Relaxed point defects in Ca3SnO (Pm-3m)

Each is one defect in a periodic cell, named by the atoms that it adds and removes. Nearby atoms may have rearranged, and its site needn't be the most stable one. Unless it was free, the lattice is the bulk crystal's, which may come from another functional.

One interstitial H atom (Ca30HO10Sn10, charge +1), loosely relaxed in r2SCAN:
51
Lattice="9.6338 0 -4.8169 4.8169 0 9.6338 0 -9.6338 4.8169" pbc="T T T"
O 7.234 -2.395 -2.419
Ca 9.639 -2.445 -2.371
Ca 7.213 -0.001 -2.385
Ca 7.21 -7.202 -0.003
Sn 9.633 -4.827 0.002
Ca 7.211 -2.418 0.003
Sn 0.134 0 0.002
Sn 4.757 0 -0.002
Sn 9.625 -0.002 -0.01
Ca 4.814 -7.224 2.405
O 7.232 -7.244 2.397
Ca 9.641 -7.194 2.444
Ca 2.424 -4.82 2.407
Ca 7.222 -4.819 2.407
O 2.406 -2.41 2.411
Ca 4.817 -2.412 2.414
O 7.225 -2.409 2.404
Ca 9.631 -2.416 2.4
O 12.056 -2.394 2.419
Ca 7.22 -0.002 2.407
Ca 12.02 -0.001 2.378
Ca 2.423 -0.003 2.461
Ca 2.417 -7.18 4.817
Ca 7.215 -7.221 4.817
Ca 12.049 -7.212 4.818
Sn 4.82 -4.819 4.811
Sn 9.637 -4.816 4.818
Ca 2.414 -2.426 4.821
Ca 7.235 -2.424 4.806
Ca 12.035 -2.429 4.816
Sn 9.627 -0.001 4.805
O 2.404 -7.225 7.228
Ca 4.817 -7.22 7.226
O 7.223 -7.23 7.219
Ca 9.632 -7.224 7.212
O 12.054 -7.236 7.234
Ca 2.414 -4.813 7.233
Ca 7.231 -4.823 7.213
Ca 12.034 -4.815 7.227
Ca 4.828 -2.438 7.188
O 7.225 -2.41 7.221
Ca 9.632 -2.414 7.221
Ca 7.237 -0.001 7.177
Sn 4.82 -9.631 9.643
H 12.656 -9.628 9.62
Ca 7.235 -7.209 9.623
Sn 4.816 -4.805 9.632
Sn 9.64 -4.821 9.629
Ca 7.236 -2.465 9.632
Ca 4.825 -7.191 12.007
O 7.223 -7.227 12.038

One interstitial H atom (Ca60HO20Sn20, charge -1), relaxed in r2SCAN:
101
Lattice="4.8169 9.6338 9.6338 9.6338 -4.8169 9.6338 4.8169 9.6338 -9.6338" pbc="T T T"
Ca 7.226 7.227 -4.818
Sn 4.822 9.639 -4.82
Ca 7.221 12.05 -4.797
Ca 7.228 4.819 -2.399
Ca 4.818 7.224 -2.41
O 7.226 7.226 -2.406
Ca 9.633 7.228 -2.411
Ca 7.223 9.634 -2.401
O 7.232 12.035 -2.391
Ca 9.635 12.042 -2.407
Sn 0.005 0.004 0.006
Ca 2.403 2.412 -0.017
Ca 7.216 2.414 0.011
Sn 4.814 4.82 0.007
Sn 9.642 4.829 0.008
Ca 7.226 7.227 0.005
Ca 12.045 7.232 -0.015
Sn 9.636 9.631 0.005
Ca 7.235 12.036 0.013
Sn 9.642 14.443 0.011
Ca 2.381 0.016 2.409
O 2.384 2.431 2.41
Ca 4.799 2.434 2.41
O 7.219 2.42 2.409
Ca 9.641 2.401 2.409
O 12.056 2.415 2.41
Ca 7.239 4.824 2.41
Ca 12.069 4.831 2.408
Ca 4.803 7.199 2.41
O 7.226 7.225 2.41
O 12.065 7.246 2.408
Ca 9.649 7.251 2.41
Ca 14.45 7.313 2.41
Ca 7.213 9.627 2.41
Ca 12.144 9.632 2.406
H 14.45 9.634 2.41
O 7.234 12.03 2.411
Ca 9.653 12.017 2.409
O 12.068 12.02 2.408
Ca 12.072 14.435 2.41
Ca 9.643 16.841 2.41
O 12.043 16.859 2.41
Sn 4.81 0.008 4.81
Sn 9.635 0 4.783
Ca 7.216 2.414 4.807
Ca 12.052 2.415 4.809
Sn 4.814 4.819 4.814
Sn 9.643 4.827 4.811
Ca 7.226 7.224 4.815
Ca 12.048 7.229 4.834
Sn 9.639 9.631 4.813
Ca 7.237 12.036 4.808
Ca 12.049 12.038 4.837
Sn 9.642 14.443 4.812
Sn 14.446 14.445 4.812
Sn 14.455 9.634 5.04
O 7.218 -2.413 7.21
Ca 9.633 -2.401 7.195
Ca 7.234 0.001 7.205
Ca 12.035 0.001 7.206
O 7.22 2.416 7.211
Ca 9.636 2.402 7.196
O 12.05 2.415 7.212
Ca 7.228 4.817 7.221
Ca 12.043 4.817 7.227
Ca 4.819 7.222 7.232
O 7.226 7.225 7.228
Ca 9.634 7.227 7.23
O 12.036 7.22 7.242
Ca 7.224 9.632 7.219
Ca 12.05 9.633 7.247
Ca 16.852 9.634 7.249
O 7.233 12.035 7.212
Ca 9.634 12.042 7.227
O 16.868 12.047 7.244
O 12.036 12.05 7.241
Ca 16.86 14.451 7.227
Ca 14.45 7.232 7.258
Ca 14.454 12.036 7.257
Sn 9.631 0 9.414
Ca 7.233 2.399 9.619
Ca 12.037 2.404 9.621
Sn 9.63 4.813 9.639
Sn 14.442 4.804 9.643
Ca 7.226 7.224 9.638
Ca 12.034 7.219 9.645
Sn 9.626 9.641 9.642
Ca 16.868 12.047 9.646
Sn 14.451 9.634 9.667
Ca 11.942 0.001 12.047
Ca 9.635 2.319 12.043
O 12.021 2.388 12.045
Ca 12.016 4.802 12.045
Ca 9.627 7.243 12.043
O 12.031 7.219 12.043
Ca 14.445 7.233 12.043
Ca 12.05 9.64 12.042
Ca 16.853 9.627 12.044
Sn 14.444 4.806 14.447
Ca 12.034 7.22 14.442
Ca 12.041 2.403 14.469

One interstitial H atom (Ca60HO20Sn20, atomic moments summing to 0.4 μB), relaxed in r2SCAN:
101
Lattice="4.8169 9.6338 9.6338 9.6338 -4.8169 9.6338 4.8169 9.6338 -9.6338" pbc="T T T"
Ca 7.225 7.227 -4.819
Sn 4.818 9.638 -4.821
Ca 7.234 12.033 -4.808
Ca 2.416 4.817 -2.419
Ca 7.223 4.819 -2.403
Ca 4.819 7.228 -2.412
O 7.225 7.225 -2.408
Ca 9.631 7.223 -2.413
Ca 7.227 9.632 -2.403
O 7.228 12.039 -2.403
Ca 9.634 12.042 -2.408
Ca 7.232 14.451 -2.396
Sn 0.003 0.005 0.004
Ca 2.416 2.4 -0.009
Ca 7.221 2.412 0.004
Sn 4.813 4.818 0.005
Sn 9.635 4.821 0.002
Ca 7.225 7.226 0.002
Ca 12.032 7.218 -0.008
Sn 9.639 9.633 0.004
Ca 7.229 12.039 0.005
Sn 9.636 14.448 0.003
Ca 2.398 0.003 2.408
O 2.393 2.422 2.409
Ca 4.812 2.418 2.408
O 7.224 2.413 2.408
Ca 9.637 2.406 2.408
O 12.047 2.41 2.408
Ca 7.233 4.82 2.408
Ca 12.051 4.821 2.408
Ca 4.812 7.216 2.408
O 7.225 7.225 2.408
Ca 9.637 7.235 2.408
O 12.056 7.239 2.408
Ca 14.45 7.25 2.409
Ca 7.217 9.63 2.408
Ca 12.075 9.634 2.408
H 14.45 9.634 2.408
O 7.227 12.037 2.408
Ca 9.638 12.033 2.408
O 12.057 12.029 2.408
Ca 12.052 14.448 2.408
Ca 9.637 16.85 2.408
O 12.042 16.859 2.408
Sn 4.815 0.002 4.815
Sn 9.634 0 4.813
Ca 7.221 2.411 4.812
Ca 12.047 2.412 4.812
Sn 4.81 4.818 4.812
Sn 9.637 4.82 4.815
Ca 7.225 7.225 4.814
Ca 12.033 7.219 4.826
Sn 4.815 9.631 4.816
Sn 9.637 9.632 4.812
Ca 7.23 12.039 4.812
Ca 12.034 12.051 4.826
Sn 9.636 14.45 4.815
Sn 14.447 14.447 4.811
Sn 14.453 9.634 4.922
O 7.222 -2.41 7.22
Ca 9.633 -2.417 7.211
Ca 7.218 0 7.214
O 7.223 2.412 7.221
Ca 9.634 2.418 7.21
O 12.045 2.411 7.221
Ca 7.223 4.819 7.22
Ca 12.042 4.817 7.226
Ca 4.819 7.228 7.23
O 7.225 7.225 7.226
Ca 9.631 7.222 7.229
O 12.039 7.223 7.231
Ca 14.451 7.217 7.241
Ca 7.227 9.631 7.22
Ca 12.035 9.633 7.236
O 7.228 12.039 7.221
Ca 9.633 12.042 7.226
O 12.039 12.046 7.23
O 16.862 12.045 7.231
Ca 14.451 12.051 7.24
Ca 16.859 14.451 7.225
Sn 9.632 0.001 9.532
Ca 7.217 2.417 9.626
Ca 12.051 2.415 9.626
Sn 9.633 4.813 9.638
Sn 14.447 4.813 9.637
Ca 7.225 7.225 9.635
Ca 12.038 7.222 9.639
Sn 9.631 9.636 9.636
Sn 14.451 9.634 9.638
Ca 16.864 12.046 9.639
Ca 12.008 -0.001 12.043
Ca 9.634 2.384 12.042
O 12.027 2.395 12.043
Ca 12.033 4.813 12.043
Ca 9.63 7.235 12.042
O 12.037 7.224 12.042
Ca 14.448 7.228 12.042
Ca 12.045 9.637 12.042
Ca 16.856 9.631 12.042
Ca 12.037 7.222 14.446
Ca 12.052 2.417 14.459
